Relaxed surfaces of Si2Se (Cmcm)

Miller indices refer to the conventional cell with roughly a = 3.9 Å, b = 20.8 Å, c = 3.6 Å. A slab's termination, or an adsorbate's site, needn't be the most stable one. Unless it was free, the lattice is the bulk crystal's, which may come from another functional.

A (010) slab (4 Se and 8 Si atoms), relaxed in r2SCAN+rVV10:
12
Lattice="3.6057 0 0 0 3.9086 0 0 0 30.622" pbc="T T F"
Se 2.704 0 6.951
Si 0.901 0 8.407
Si 0.901 1.954 9.724
Si 2.704 1.954 11.168
Si 2.704 0 12.485
Se 0.901 0 13.944
Se 2.704 1.954 16.678
Si 0.901 1.954 18.137
Si 0.901 0 19.455
Si 2.704 0 20.898
Si 2.704 1.954 22.215
Se 0.901 1.954 23.671
